Relaxed crystal structures

Li2TeO3 (C2/c), relaxed in r2SCAN+rVV10:
{"group": "C2/c", "cell": {"a": 4.993, "b": 9.501, "c": 13.362, "beta": 95.76}, "sites": [["Li", "8f", 0.2081, 0.2536, 0.3196], ["Li", "8f", 0.2087, 0.0615, 0.8168], ["Te", "8f", 0.2428, 0.4032, 0.9137], ["O", "8f", 0.1321, 0.4054, 0.6076], ["O", "8f", 0.1789, 0.053, 0.6687], ["O", "8f", 0.1824, 0.2449, 0.1712]]}

Li2ZrO3 (C2/c), relaxed in r2SCAN+rVV10:
{"group": "C2/c", "cell": {"a": 5.322, "b": 9.024, "c": 5.366, "beta": 111.5}, "sites": [["Zr", "4e", 0, 0.0916, 0.25], ["Li", "4e", 0, 0.4247, 0.25], ["Li", "4e", 0, 0.7423, 0.25], ["O", "4d", 0.25, 0.25, 0.5], ["O", "8f", 0.2675, 0.576, 0.4899]]}

Cs2ZrO3 (Cmcm), relaxed in r2SCAN+rVV10:
{"group": "Cmcm", "cell": {"a": 11.253, "b": 7.658, "c": 5.925}, "sites": [["Cs", "8g", 0.1634, 0.6459, 0.25], ["Zr", "4c", 0, 0.0843, 0.25], ["O", "8e", 0.1186, 0, 0], ["O", "4c", 0, 0.3344, 0.25]]}

Li2TiO3 (C2/c), relaxed in r2SCAN+rVV10:
{"group": "C2/c", "cell": {"a": 5.033, "b": 8.736, "c": 9.648, "beta": 100.21}, "sites": [["Li", "8f", 0.239, 0.0795, -0.0004], ["Li", "4d", 0.25, 0.25, 0.5], ["Li", "4e", 0, 0.0841, 0.25], ["Ti", "4e", 0, 0.417, 0.25], ["Ti", "4e", 0, 0.7492, 0.25], ["O", "8f", 0.1396, 0.2623, 0.1359], ["O", "8f", 0.1066, 0.584, 0.136], ["O", "8f", 0.1383, 0.9064, 0.1337]]}

Li2HfO3 (C2/m), relaxed in r2SCAN+rVV10:
{"group": "C2/m", "cell": {"a": 5.356, "b": 9.216, "c": 5.192, "beta": 110.46}, "sites": [["Hf", "4g", 0, 0.1679, 0], ["Li", "2b", 0, 0.5, 0], ["Li", "2c", 0, 0, 0.5], ["Li", "4h", 0, 0.6535, 0.5], ["O", "4i", 0.2279, 0, 0.2405], ["O", "8j", 0.2543, 0.3253, 0.2336]]}

Li2ZrO3 (C2/m), relaxed in r2SCAN+rVV10:
{"group": "C2/m", "cell": {"a": 5.404, "b": 9.285, "c": 5.203, "beta": 110.67}, "sites": [["Zr", "4g", 0, 0.1681, 0], ["Li", "2b", 0, 0.5, 0], ["Li", "2c", 0, 0, 0.5], ["Li", "4h", 0, 0.6519, 0.5], ["O", "4i", 0.2293, 0, 0.242], ["O", "8j", 0.2541, 0.326, 0.2337]]}

Na2ZrO3 (C2/c), relaxed in r2SCAN+rVV10:
{"group": "C2/c", "cell": {"a": 5.599, "b": 9.711, "c": 10.991, "beta": 99.98}, "sites": [["Na", "8f", 0.2366, 0.0788, -0.0003], ["Na", "4d", 0.25, 0.25, 0.5], ["Na", "4e", 0, 0.0848, 0.25], ["Zr", "4e", 0, 0.4179, 0.25], ["Zr", "4e", 0, 0.7502, 0.25], ["O", "8f", 0.1488, 0.2695, 0.144], ["O", "8f", 0.0953, 0.5847, 0.1437], ["O", "8f", 0.1474, 0.9007, 0.1424]]}

Na2TeO3 (P21/c), relaxed in r2SCAN+rVV10:
{"group": "P2_1/a", "cell": {"a": 7.204, "b": 10.12, "c": 4.773, "beta": 89.41}, "sites": [["Te", "4e", 0.1675, 0.2792, 0.2674], ["Na", "4e", 0.1046, 0.5919, 0.2479], ["Na", "4e", 0.0756, 0.9134, 0.2511], ["O", "4e", 0.3469, 0.4169, 0.2464], ["O", "4e", 0.957, 0.3895, 0.2503], ["O", "4e", 0.1666, 0.2583, 0.6604]]}

Na2TeO3 (P21/c), relaxed in r2SCAN+rVV10:
{"group": "P2_1/n", "cell": {"a": 5.728, "b": 10.509, "c": 5.925, "beta": 106.43}, "sites": [["Te", "4e", 0.0621, 0.0891, 0.2678], ["Na", "4e", -0.0062, 0.4153, 0.2755], ["Na", "4e", -0.0264, 0.7561, 0.2284], ["O", "4e", 0.2281, 0.2149, 0.4798], ["O", "4e", 0.2116, 0.943, 0.4295], ["O", "4e", 0.2624, 0.1003, 0.0605]]}

Na2TeO3 (Cc), relaxed in r2SCAN+rVV10:
{"group": "Cc", "cell": {"a": 5.695, "b": 10.519, "c": 6.067, "beta": 106.77}, "sites": [["Te", "4a", 0.019, 0.0956, 0.32], ["Na", "4a", 0.0183, 0.4213, 0.2576], ["Na", "4a", 0.0261, 0.7664, 0.2961], ["O", "4a", 0.2185, 0.2291, 0.4812], ["O", "4a", 0.2272, 0.9604, 0.4611], ["O", "4a", 0.7836, 0.0989, 0.4899]]}

Na2TeO3 (P21/c), relaxed in rev-vdW-DF2:
{"group": "P2_1/a", "cell": {"a": 6.856, "b": 10.252, "c": 4.935, "beta": 91.45}, "sites": [["Te", "4e", 0.1632, 0.0824, 0.2618], ["Na", "4e", 0.1379, 0.4137, 0.2459], ["Na", "4e", 0.0995, 0.7467, 0.2555], ["O", "4e", 0.1451, 0.0934, 0.6471], ["O", "4e", 0.3361, 0.937, 0.2477], ["O", "4e", 0.3528, 0.2188, 0.2321]]}

Li2TeO3 (P21/c), relaxed in r2SCAN+rVV10:
{"group": "P2_1/a", "cell": {"a": 6.442, "b": 9.395, "c": 4.901, "beta": 94.38}, "sites": [["Te", "4e", 0.1899, 0.0527, 0.269], ["Li", "4e", 0.1948, 0.3637, 0.2027], ["Li", "4e", 0.096, 0.7006, 0.2071], ["O", "4e", 0.2185, 0.0482, 0.6529], ["O", "4e", 0.3022, 0.8727, 0.2043], ["O", "4e", 0.4035, 0.186, 0.2204]]}
